Relaxed structures: amorphous SiO2/HfO2 with an oxide layer of 75% Lu and 25% Ce

Each slab has the added oxide between SiO2 below and HfO2 above. Learned potentials melted, quenched and relaxed it. DFT then relaxed only its middle, for up to 12 steps.

A slab (Ce2Hf24Lu6O109Si24), relaxed in r2SCAN:
165
Lattice="10.5 0 0 0 10.5 0 0 0 29" pbc="T T F"
O 4.413 2.258 5.157
O 3.94 5.146 5.207
O 2.058 3.404 5.346
O 4.41 7.723 5.461
O 5.436 10.142 5.548
O 2.868 0.084 5.617
O 1.858 6.798 5.616
Si 3.628 3.621 5.691
O 9.622 7.086 5.665
O 7.02 7.79 5.823
Si 4.308 0.776 5.905
O 0.536 1.276 5.854
Si 3.434 6.524 5.943
O 0.703 9.109 6.035
Si 5.616 8.594 6.112
O 10.113 3.799 6.186
Si 0.883 2.815 6.275
O 7.891 5.193 6.295
Si 0.564 7.515 6.293
Si 8.194 6.815 6.416
Si 1.424 10.497 6.354
O 8.135 2.381 7.007
Si 8.693 3.921 6.96
O 3.928 3.719 7.28
O 4.317 1.161 7.497
O 3.536 6.479 7.553
O 5.439 8.671 7.729
O 1.507 2.741 7.791
O 0.491 7.145 7.889
O 1.609 0.13 7.976
O 6.822 0.281 8.025
O 8.406 7.182 7.997
Si 4.563 2.6 8.234
Si 7.302 1.797 8.291
O 6.127 2.892 8.332
O 8.848 4.271 8.52
Si 1.221 1.483 8.778
Si 9.74 7.282 8.935
Si 6.03 9.64 8.879
O 2.899 8.618 8.98
Si 3.547 7.077 9.053
O 10.184 1.533 9.195
O 4.958 6.634 9.677
O 0.015 8.486 9.722
O 7.161 8.844 9.746
O 7.85 1.77 9.843
O 4.014 2.934 9.759
O 4.978 10.325 9.828
Si 8.62 4.783 10.024
Si 1.624 8.336 10.023
O 9.486 6.16 10.088
O 2.043 1.6 10.16
O 2.295 6.774 10.238
O 7.047 4.937 10.329
Si 9.31 1.946 10.509
Si 2.866 2.898 10.932
O 9.356 3.584 10.92
Si 5.843 5.916 10.899
Lu 3.472 0.056 11.132
O 1.704 9.421 11.209
Si 7.387 8.511 11.323
O 1.989 4.152 11.404
O 6.722 7.059 11.634
O 9.925 1.251 11.824
O 4.769 5.199 11.829
O 8.874 8.623 11.813
O 4.092 8.107 12.149
O 6.494 9.56 12.187
O 3.171 2.029 12.275
Lu 3.033 6.235 12.444
Lu 10.471 9.617 12.636
Si 5.144 9.046 12.925
O 0.936 7.497 12.995
Ce 0.258 3.384 13.123
O 4.326 10.434 13.071
O 9.814 5.27 13.33
Si 0.395 6.324 13.948
O 1.693 5.275 14.084
Lu 3.058 1.065 14.328
O 5.695 8.507 14.34
O 1.425 10.226 14.274
O 9.684 2.406 14.548
O 9.435 9.397 14.64
O 4.082 6.206 14.676
O 1.741 2.793 15.201
O 10.424 6.978 15.382
Lu 7.497 9.352 15.417
O 4.525 2.202 15.515
Ce 3.462 4.487 15.717
Hf 0.561 9.233 15.802
O 4.223 10.169 15.762
Hf 4.474 7.952 15.904
O 2.444 8.282 16.144
O 6.706 0.625 16.276
Si 5.119 0.909 16.319
Hf 0.06 2.514 16.352
O 10.07 4.396 16.545
O 6.489 7.721 16.498
O 0.454 0.459 16.893
O 3.831 6.32 17.227
Hf 10.058 6.216 17.259
O 4.439 3.896 17.537
O 8.364 9.42 17.529
O 0.388 8.145 17.693
O 4.746 0.982 17.94
O 8.492 2.41 17.887
O 4.605 8.527 18.01
Hf 2.307 7.687 18.123
O 1.176 2.7 18.222
O 1.314 5.755 18.181
O 8.389 6.481 18.229
Hf 7.051 7.966 18.357
Hf 8.016 0.551 18.645
Lu 1.182 0.613 18.93
Hf 4.575 5.651 19.017
O 2.489 9.439 19.118
Hf 4.691 2.696 19.156
O 6.135 4.273 19.346
Hf 8.027 3.66 19.366
O 6.537 9.738 19.388
Hf 4.455 9.929 19.378
Hf 1.254 4.194 19.477
O 9.783 4.53 19.648
O 9.722 0.899 19.707
O 6.593 1.806 19.689
O 3.272 4.168 19.703
O 6.109 6.807 19.696
O 3.175 1.333 19.771
O 3.095 6.782 19.778
O 1.17 2.891 21.338
O 4.671 2.888 21.336
O 8.172 2.888 21.336
O 1.17 8.141 21.346
O 4.67 8.139 21.341
O 8.175 8.138 21.344
O 1.173 0.363 21.535
O 4.673 0.363 21.533
O 8.176 0.362 21.536
O 1.173 5.615 21.538
O 4.671 5.614 21.537
O 8.174 5.613 21.536
Hf 2.923 1.478 21.821
Hf 6.425 1.476 21.82
Hf 9.924 1.478 21.823
Hf 2.922 6.729 21.829
Hf 6.424 6.727 21.827
Hf 9.923 6.729 21.83
Hf 1.172 4.141 22.924
Hf 4.672 4.139 22.922
Hf 8.173 4.139 22.922
Hf 1.173 9.394 22.928
Hf 4.673 9.392 22.925
Hf 8.175 9.391 22.927
O 2.922 0.04 23.349
O 6.425 0.04 23.348
O 2.925 2.847 23.292
O 6.423 2.847 23.29
O 9.92 2.846 23.295
O 2.928 8.098 23.301
O 6.42 8.099 23.296
O 9.921 8.096 23.304
O 9.925 0.038 23.352
O 2.921 5.287 23.352
O 6.423 5.287 23.35
O 9.923 5.287 23.352

A slab (Ce2Hf24Lu6O109Si24), relaxed in r2SCAN:
165
Lattice="10.5 0 0 0 10.5 0 0 0 29" pbc="T T F"
O 0.461 9.756 5.068
O 0.655 1.933 5.173
O 9.621 7.134 5.263
O 3.019 0.403 5.501
O 9.746 4.379 5.567
Si 1.363 0.512 5.677
Si 9.87 8.713 5.761
O 8.379 9.39 5.751
Si 10.28 2.947 6.158
Si 9.252 5.818 6.211
O 5.738 10.232 6.181
O 7.651 5.815 6.616
O 3.642 8.702 6.619
Si 4.124 10.233 6.558
O 8.962 2.128 6.696
O 4.944 6.432 6.694
Si 7.14 9.61 6.808
O 2.16 6.698 7.157
O 0.056 8.493 7.214
O 1.25 0.537 7.294
Si 3.674 7.267 7.329
Si 6.43 6.566 7.409
O 0.745 3.134 7.474
O 6.796 8.162 7.472
O 10.139 5.967 7.567
Si 0.728 7.141 7.81
O 7.773 0.113 7.922
O 4.055 0.388 8.052
Si 8.644 1.46 8.148
Si 0.999 1.764 8.33
O 10.076 1.263 8.911
O 6.143 5.999 8.93
O 3.961 7.389 8.925
O 7.863 2.388 9.225
O 2.235 1.908 9.312
O 0.862 7.18 9.396
Si 3.457 0.839 9.512
Si 5.12 6.814 9.912
O 4.544 1.697 10.331
O 2.853 10.108 10.403
O 5.871 8.03 10.722
Si 8.059 2.472 10.849
Si 0.711 6.491 10.818
O 4.46 5.727 10.887
O 0.465 4.871 11.049
O 9.376 1.642 11.346
O 8.131 3.967 11.374
O 0.416 9.341 11.419
O 6.822 1.677 11.536
O 9.789 7.009 11.507
Si 5.272 2.033 11.737
O 1.987 6.841 11.672
Si 1.91 10.004 11.745
O 8.213 8.983 11.914
O 1.442 1.034 12.078
Si 6.791 8.166 12.075
O 5.192 3.601 12.202
O 2.706 4.09 12.209
Si 4.154 4.829 12.175
Si 9.757 8.528 12.201
Si 10.482 1.551 12.487
Si 1.154 4.369 12.455
O 7.106 6.652 12.545
Lu 8.713 5.322 12.729
O 4.623 1.153 12.921
O 0.258 3.098 12.991
O 2.63 9.274 12.984
O 5.968 8.679 13.383
O 4.215 5.826 13.489
Lu 2.445 7.263 13.608
O 9.891 0.661 13.717
O 0.784 5.349 13.713
O 10.201 8.262 13.735
O 7.259 0.632 14.415
O 7.558 5.102 14.492
Lu 5.977 6.539 14.545
Ce 5.208 0.014 14.553
Si 8.752 1.018 14.849
O 8.956 2.583 15.18
O 2.127 2.603 15.292
Lu 0.425 3.765 15.395
O 4.39 8.388 15.489
O 1.928 7.453 15.712
Ce 10.412 8.681 15.939
O 9.158 0.173 16.184
Lu 7.517 3.843 16.151
O 5.205 1.388 16.279
Lu 3.565 3.54 16.317
O 5.417 5.204 16.264
O 8.882 7.5 16.364
Si 3.065 8.411 16.414
O 2.187 9.788 16.513
O 9.399 4.748 16.721
O 1.772 4.825 16.69
O 3.416 7.595 17.846
O 0.237 1.907 18.047
O 3.415 2.24 18.039
O 7.381 2.179 17.983
Hf 8.86 6.181 18.012
O 0.136 9.829 18.045
O 7.243 4.807 18.098
O 0.281 7.098 18.091
O 7.034 7.296 18.108
O 7.149 10.096 18.062
O 3.866 10.192 18.24
Hf 1.959 0.57 18.258
Hf 8.957 0.609 18.287
Hf 5.541 0.802 18.268
O 3.764 4.904 18.291
Hf 5.555 5.845 18.342
Hf 2.005 5.953 18.273
O 9.195 4.439 19.528
Hf 7.374 3.392 19.621
O 1.732 4.436 19.602
Hf 0.194 8.484 19.649
Hf 7.18 8.64 19.613
Hf 0.204 3.124 19.661
Hf 3.682 3.366 19.68
Hf 3.766 8.692 19.69
O 5.565 4.416 19.848
O 1.927 9.702 19.77
O 8.946 9.706 19.812
O 5.4 1.942 19.961
O 5.263 7.154 19.992
O 8.942 7.173 19.992
O 5.515 9.724 19.963
O 1.97 1.872 20.097
O 8.94 1.88 20.063
O 1.988 7.171 20.084
O 0.191 3.027 21.735
O 3.688 3.028 21.732
O 7.19 3.029 21.733
O 0.193 8.28 21.729
O 3.691 8.278 21.73
O 7.193 8.28 21.729
O 0.19 0.5 21.929
O 3.69 0.501 21.925
O 7.192 0.503 21.927
O 0.187 5.751 21.929
O 3.691 5.752 21.928
O 7.188 5.751 21.927
Hf 1.94 1.615 22.217
Hf 5.441 1.616 22.214
Hf 8.942 1.617 22.218
Hf 1.939 6.865 22.213
Hf 5.44 6.867 22.214
Hf 8.938 6.865 22.215
Hf 0.189 4.279 23.319
Hf 3.689 4.279 23.317
Hf 7.188 4.279 23.317
Hf 0.19 9.527 23.316
Hf 3.69 9.529 23.315
Hf 7.191 9.53 23.315
O 1.941 0.174 23.742
O 5.439 0.175 23.739
O 8.939 0.176 23.744
O 1.94 2.983 23.689
O 5.439 2.983 23.687
O 8.941 2.984 23.69
O 1.939 5.425 23.74
O 5.439 5.425 23.742
O 8.936 5.425 23.743
O 1.939 8.233 23.684
O 5.442 8.235 23.685
O 8.94 8.234 23.686

A slab (Ce2Hf24Lu6O109Si24), relaxed in r2SCAN:
165
Lattice="10.5 0 0 0 10.5 0 0 0 29" pbc="T T F"
O 3.448 8.718 5.085
O 0.634 7.739 5.239
O 6.03 9.548 5.214
O 8.596 8.468 5.573
O 4.009 0.845 5.681
O 7.993 0.663 5.846
Si 2.166 7.961 5.81
Si 4.506 9.771 5.796
O 9.42 3.087 5.964
O 2.666 6.396 6.037
Si 7.485 9.611 5.987
O 3.148 3.468 6.148
O 9.349 5.873 6.056
Si 9.773 7.464 6.129
O 10.472 0.589 6.23
Si 9.185 1.55 6.524
Si 3.411 1.947 6.743
Si 2.521 4.906 6.745
Si 9.834 4.478 6.77
O 0.948 4.583 6.919
O 1.863 9.152 6.925
Si 1.078 0.036 7.286
O 2.069 1.305 7.402
O 4.611 9.432 7.394
O 7.209 9.273 7.55
O 10.144 7.732 7.706
O 4.399 2.02 8.041
O 8.902 1.745 8.124
O 3.348 5.159 8.102
O 9.188 4.302 8.258
Si 5.838 8.989 8.348
O 0.243 10.16 8.626
O 5.655 7.423 8.737
Si 10.412 8.613 9.024
Si 9.19 2.963 9.139
Si 3.973 2.001 9.634
Si 3.076 4.927 9.656
O 5.968 9.876 9.665
O 1.154 7.964 9.827
O 0.105 3.004 9.909
O 2.849 0.871 9.971
O 3.218 3.38 10.037
O 1.528 5.275 9.967
O 9.139 8.66 10.045
O 7.988 3.111 10.245
Si 5.643 6.594 10.173
O 6.941 5.607 10.297
O 4.281 5.738 10.349
O 5.137 1.929 10.742
Si 0.456 4.363 10.776
O 9.519 5.162 10.903
Si 7.989 4.611 11.026
Lu 6.769 0.624 11.111
Si 2.178 0.518 11.389
Si 1.523 8.07 11.41
O 0.622 0.98 11.534
O 5.555 7.403 11.614
O 2.331 9.439 11.618
Si 9.187 8.735 11.669
O 2.422 6.913 12.007
O 8.918 10.334 12.063
O 1.062 4.014 12.2
O 0.098 8.205 12.206
O 7.995 7.896 12.316
O 7.653 4.306 12.566
O 6.104 9.815 12.554
O 2.963 1.137 12.659
Si 6.458 8.291 12.683
Si 10.065 0.832 12.766
O 6.656 1.969 12.93
Lu 4.581 2.48 13.001
O 9.26 2.196 13.181
O 4.413 4.544 13.385
Si 7.803 2.955 13.503
Ce 3.875 6.469 13.505
O 0.352 0.173 13.996
Hf 0.909 4.291 14.158
O 6.131 7.681 14.169
O 9.588 4.811 14.53
O 1.958 5.953 14.514
Hf 2.245 0.531 14.617
O 1.633 2.506 14.668
O 3.186 9.227 14.695
O 4.108 1.933 15.039
O 7.483 3.25 15.055
O 8.007 9.707 15.571
O 3.942 6.996 15.826
Hf 6.83 8.318 16.013
Si 3.621 8.57 16.103
Lu 5.605 3.239 16.325
O 1.099 4.274 16.319
O 3.67 4.468 16.536
Ce 9.059 4.721 16.55
O 1.991 0.624 16.61
Hf 2.557 2.731 16.59
Hf 2.225 5.947 16.63
O 5.057 9.197 16.614
Lu 8.674 0.691 16.946
O 7.546 6.766 17.005
O 0.134 6.415 17.219
O 2.443 8.499 17.211
O 6.837 1.705 17.413
O 9.65 2.68 17.39
O 4.321 2.173 17.705
O 6.928 4.311 17.664
O 10.108 10.006 18.072
Lu 5.358 0.239 18.153
O 7.393 9.699 18.321
O 1.848 2.75 18.444
O 2.272 6.239 18.645
Hf 1.66 9.886 18.567
O 9.066 4.941 18.882
Hf 7.255 6.082 18.983
O 3.435 0.051 19.096
Hf 0.038 2.718 19.243
Hf 7.211 2.731 19.221
Hf 0.134 6.372 19.172
O 5.522 7.101 19.393
O 8.771 1.448 19.49
O 8.784 7.537 19.487
Hf 8.882 9.547 19.574
Lu 3.52 2.26 19.736
O 3.987 4.333 19.841
O 0.859 8.272 19.825
O 5.878 1.383 19.927
Hf 3.783 6.144 19.892
O 0.91 0.971 19.951
O 0.707 4.525 20.017
O 6.552 4.48 20.053
O 2.298 2.765 21.572
O 7.548 2.755 21.573
O 2.301 6.253 21.567
O 7.55 6.257 21.57
O 2.3 9.756 21.571
O 7.551 9.751 21.572
O 5.023 2.754 21.766
O 10.271 2.759 21.763
O 5.025 6.254 21.763
O 10.274 6.257 21.76
O 5.025 9.754 21.763
O 10.276 9.76 21.765
Hf 0.889 1.01 22.056
Hf 6.139 1.004 22.056
Hf 0.892 4.508 22.053
Hf 6.14 4.506 22.055
Hf 0.892 8.006 22.051
Hf 6.143 8.004 22.056
Hf 3.555 2.756 23.154
Hf 8.805 2.756 23.156
Hf 3.556 6.254 23.151
Hf 8.808 6.255 23.153
Hf 3.556 9.753 23.153
Hf 8.806 9.754 23.154
O 2.262 1.012 23.525
O 7.512 1.005 23.526
O 2.263 4.512 23.529
O 7.514 4.509 23.526
O 2.264 8.005 23.523
O 7.515 8.006 23.529
O 4.702 1.003 23.578
O 9.953 1.008 23.581
O 4.705 4.505 23.579
O 9.956 4.507 23.579
O 4.705 8.004 23.579
O 9.956 8.005 23.576

A slab (Ce2Hf24Lu6O109Si24), relaxed in r2SCAN:
165
Lattice="10.5 0 0 0 10.5 0 0 0 29" pbc="T T F"
O 6.463 9.793 5.213
O 0.962 0.732 5.267
O 8.982 10.395 5.274
O 3.79 0.089 5.495
O 9.45 2.54 5.515
O 8.366 7.775 5.451
O 7.145 3.904 5.594
O 9.337 5.275 5.824
Si 7.912 9.303 5.792
Si 9.97 1.032 5.874
O 4.889 5.607 5.897
O 4.597 8.189 5.941
Si 2.286 0.317 6.131
O 4.737 3.018 6.137
Si 5.062 9.721 6.051
Si 8.681 3.822 6.162
Si 5.747 4.28 6.329
Si 9.066 6.73 6.506
Si 4.341 6.861 6.802
O 0.046 7.358 6.836
O 1.889 9.407 6.842
O 2.49 1.681 7.004
O 2.732 6.909 7.147
Si 3.699 2.698 7.327
Si 1.471 7.931 7.4
O 7.829 9.237 7.426
O 9.979 0.842 7.49
O 5.452 10.163 7.59
O 8.748 3.639 7.782
O 8.011 6.479 7.765
O 3.157 4.156 7.867
O 6.177 4.528 7.88
O 5.326 6.929 8.112
O 4.516 2.015 8.546
O 0.675 4.201 8.506
Si 6.609 5.971 8.486
Si 6.807 9.943 8.48
O 7.708 0.77 8.855
Si 9.332 0.806 8.952
O 1.258 8.146 8.994
Si 9.718 3.675 9.113
Si 2.139 4.143 9.154
O 9.841 2.138 9.675
O 9.923 10.011 9.723
O 2.393 2.701 9.92
Si 3.929 2.18 9.998
O 6.406 9.46 9.986
O 6.753 5.819 10.059
Si 0.44 8.845 10.18
O 2.487 5.236 10.304
O 9.311 4.451 10.438
O 4.857 3.304 10.683
O 4.059 0.816 10.824
O 9.954 7.712 10.837
O 1.51 9.399 11.267
Si 6.742 9.877 11.538
Si 6.58 5.866 11.654
Si 2.498 5.348 11.932
O 7.494 0.698 12.044
Si 8.897 7.649 12.039
O 7.682 8.676 12.04
O 5.462 6.871 12.074
O 8.143 6.188 12.153
Si 4.965 3.541 12.263
Si 4.312 0.676 12.41
O 6.348 4.395 12.417
Lu 9.476 4.336 12.543
O 2.733 6.808 12.51
O 5.305 9.849 12.473
O 1.013 4.956 12.554
O 3.61 4.341 12.697
Si 1.543 9.981 12.783
O 0.211 0.329 13.008
O 4.965 2.064 12.994
O 2.864 0.449 13.087
O 9.672 7.869 13.419
Lu 4.604 7.819 13.726
Ce 8.845 0.651 13.908
O 1.774 8.811 13.86
O 9.494 2.731 14.04
Lu 0.975 6.74 13.959
O 9.406 5.566 14.502
O 6.462 7.322 14.669
O 3.138 6.769 15.109
Hf 8.294 7.471 15.126
O 8.389 9.543 15.136
O 4.376 9.564 15.364
O 1.476 4.019 15.697
O 4.093 3.078 15.858
O 7.572 3.51 15.936
Lu 9.634 4.04 15.88
Hf 3.255 4.969 15.938
O 0.874 0.257 16.011
Lu 2.182 1.967 16.037
O 0.481 7.272 15.977
Lu 2.221 8.832 15.965
Hf 5.934 3.314 16.834
O 5.21 5.282 16.791
O 8.349 7.013 17.076
Hf 4.974 10.074 17.14
O 3.313 0.7 17.413
O 6.085 1.317 17.532
O 3.652 8.394 17.655
O 9.011 1.386 17.845
O 2.89 5.496 17.78
Hf 10.252 7.242 17.85
O 1.17 8.815 17.815
Hf 0.079 0.175 17.873
O 6.099 8.535 17.853
O 1.29 2.209 18.024
O 9.928 5.05 17.99
Hf 4.939 6.784 18.15
O 9.309 9.07 18.329
O 6.683 3.63 18.694
Hf 7.592 1.703 19.11
Hf 8.13 5.029 19.24
O 6.558 6.438 19.242
Hf 7.621 8.389 19.188
Hf 2.68 1.358 19.285
Ce 1.627 4.718 19.27
O 1.177 6.801 19.375
Hf 2.463 8.56 19.355
O 1.183 0.005 19.582
O 7.357 10.312 19.616
O 3.325 3.252 19.719
O 9.027 6.839 19.78
O 3.826 6.97 19.812
O 3.817 10.185 19.776
O 8.951 3.27 19.855
O 2.532 1.534 21.43
O 7.785 1.539 21.416
O 2.533 5.023 21.437
O 7.785 5.035 21.416
O 2.535 8.521 21.429
O 7.787 8.533 21.413
O 5.056 1.535 21.613
O 10.31 1.535 21.625
O 5.058 5.033 21.619
O 10.311 5.034 21.628
O 5.059 8.531 21.61
O 10.313 8.536 21.62
Hf 3.938 3.283 21.915
Hf 9.194 3.285 21.908
Hf 3.94 6.781 21.915
Hf 9.196 6.785 21.904
Hf 3.942 10.282 21.907
Hf 9.197 10.285 21.905
Hf 1.278 1.531 23.016
Hf 6.526 1.536 22.998
Hf 1.276 5.03 23.021
Hf 6.529 5.036 23.001
Hf 1.278 8.531 23.014
Hf 6.529 8.535 22.996
O 0.126 3.283 23.445
O 2.569 3.276 23.394
O 5.377 3.285 23.435
O 7.816 3.289 23.373
O 0.125 6.786 23.441
O 2.568 6.78 23.389
O 5.378 6.788 23.435
O 7.817 6.789 23.368
O 0.127 10.283 23.442
O 2.569 10.277 23.378
O 5.378 10.285 23.428
O 7.816 10.286 23.366

A slab (Ce2Hf24Lu6O109Si24), relaxed in r2SCAN:
165
Lattice="10.5 0 0 0 10.5 0 0 0 29" pbc="T T F"
O 3.967 4.629 5.062
O 3.258 1.998 5.297
O 1.226 3.705 5.353
O 4.621 7.228 5.394
Si 2.859 3.557 5.657
O 6.643 5.344 5.724
Si 5.016 5.669 5.808
O 9.648 1.973 6.125
O 9.304 4.615 6.105
O 6.356 9.007 6.059
O 3.869 9.921 6.113
O 8.404 7.239 6.162
Si 10.417 3.417 6.335
Si 4.815 8.59 6.329
O 8.76 9.915 6.286
Si 3.644 0.997 6.543
Si 8.084 5.656 6.489
Si 7.81 8.662 6.691
Si 8.967 0.831 7.074
O 5.014 1.647 7.132
O 2.965 3.715 7.268
O 4.716 5.544 7.386
O 7.546 1.38 7.632
O 2.458 1.23 7.686
O 0.539 3.223 7.854
O 4.599 8.04 7.858
O 2.336 6.853 8.042
O 8.011 5.58 8.118
Si 2.073 2.758 8.22
Si 6.07 1.26 8.279
Si 3.93 6.607 8.284
O 7.625 8.585 8.324
O 9.85 0.458 8.368
O 5.637 10.237 8.648
O 10.43 6.488 8.842
O 0.984 8.976 8.934
Si 1.221 7.398 9.083
Si 8.985 6.022 9.386
Si 6.503 9.106 9.439
Si 0.222 10.257 9.534
O 5.886 2.006 9.674
O 2.436 3.188 9.699
O 3.985 6.043 9.804
O 9.257 4.645 10.172
O 5.633 8.073 10.341
O 1.091 0.851 10.37
O 8.551 7.174 10.514
O 1.713 7.131 10.609
O 7.462 9.728 10.586
O 9.94 9.549 10.726
Si 3.042 6.373 11.094
Si 5.901 2.563 11.18
O 7.244 3.413 11.223
Si 2.897 3.461 11.194
Si 8.642 8.771 11.175
O 4.484 3.326 11.311
O 9.764 2.363 11.431
Si 8.826 3.674 11.381
Si 0.627 1.526 11.813
O 2.588 4.958 11.785
Si 5.44 7.643 11.938
O 1.871 2.609 12.13
O 3.857 7.271 12.12
O 6.34 6.424 12.401
O 5.945 1.617 12.519
O 8.949 4.499 12.75
O 8.682 8.53 12.728
O 5.682 8.926 12.898
O 0.495 0.638 13.113
Lu 8.291 6.556 13.083
Si 5.12 1.684 13.912
O 3.881 2.662 13.973
O 4.415 0.213 14.249
Lu 2.168 3.859 14.266
Si 5.273 9.296 14.417
O 0.329 3.081 14.809
Lu 8.939 3.854 14.819
O 9.275 6.061 14.85
O 8.588 1.756 14.991
O 4.377 8.186 15.13
Lu 0.09 0.907 15.167
O 2.171 5.742 15.177
O 6.518 9.711 15.344
O 5.874 1.966 15.369
O 5.183 5.399 15.776
Hf 7.474 0.729 16.232
Lu 3.644 1.349 16.203
O 2.515 3.113 16.202
Lu 0.3 6.431 16.195
Hf 3.625 6.683 16.186
O 1.886 0.207 16.322
O 9.178 10.133 16.451
O 1.882 7.798 16.658
O 8.074 4.341 16.75
Ce 5.798 4.083 17.208
O 0.241 4.934 17.788
Hf 2.25 9.386 17.822
O 4.181 10.393 17.784
O 7.484 2.223 17.893
O 3.672 5.37 17.921
O 10.047 7.411 17.912
O 3.967 7.867 18.042
O 0.134 2.264 18.146
O 4.09 2.47 18.057
O 7.12 10.285 18.075
Ce 2.092 3.711 18.216
O 7.237 7.799 18.204
Hf 8.992 9.134 18.278
Hf 9.093 3.63 18.364
O 0.39 9.823 18.435
Hf 5.59 9.013 18.581
O 6.264 5.045 18.997
O 2.316 0.037 19.629
O 8.999 5.232 19.65
Hf 0.182 6.442 19.577
Hf 3.531 6.553 19.634
Hf 0.407 0.942 19.681
Hf 3.979 1.217 19.676
Hf 7.263 1.207 19.702
Hf 7.368 6.491 19.719
O 8.994 0.038 19.802
O 1.923 5.284 19.834
O 1.978 7.786 19.923
O 5.537 10.365 20.041
O 2.088 2.458 20.099
O 8.884 2.571 20.132
O 5.469 7.575 20.126
O 5.621 2.44 20.189
O 9.069 7.787 20.168
O 0.276 1.345 21.781
O 3.781 1.345 21.786
O 7.277 1.347 21.784
O 0.278 6.594 21.781
O 3.78 6.595 21.784
O 7.274 6.596 21.786
O 0.28 3.87 21.976
O 3.781 3.872 21.977
O 7.275 3.873 21.978
O 0.278 9.122 21.976
O 3.781 9.122 21.977
O 7.276 9.124 21.976
Hf 2.03 2.756 22.264
Hf 5.528 2.755 22.268
Hf 9.027 2.757 22.266
Hf 2.029 8.008 22.263
Hf 5.529 8.005 22.267
Hf 9.027 8.008 22.265
Hf 0.279 0.095 23.366
Hf 3.781 0.091 23.368
Hf 7.279 0.093 23.368
Hf 0.28 5.342 23.365
Hf 3.78 5.342 23.368
Hf 7.277 5.341 23.37
O 2.025 1.388 23.738
O 5.532 1.386 23.744
O 9.031 1.387 23.741
O 2.026 6.636 23.734
O 5.528 6.635 23.742
O 9.03 6.633 23.735
O 2.032 4.194 23.791
O 5.527 4.192 23.799
O 9.028 4.192 23.792
O 2.031 9.446 23.789
O 5.529 9.443 23.795
O 9.028 9.444 23.791
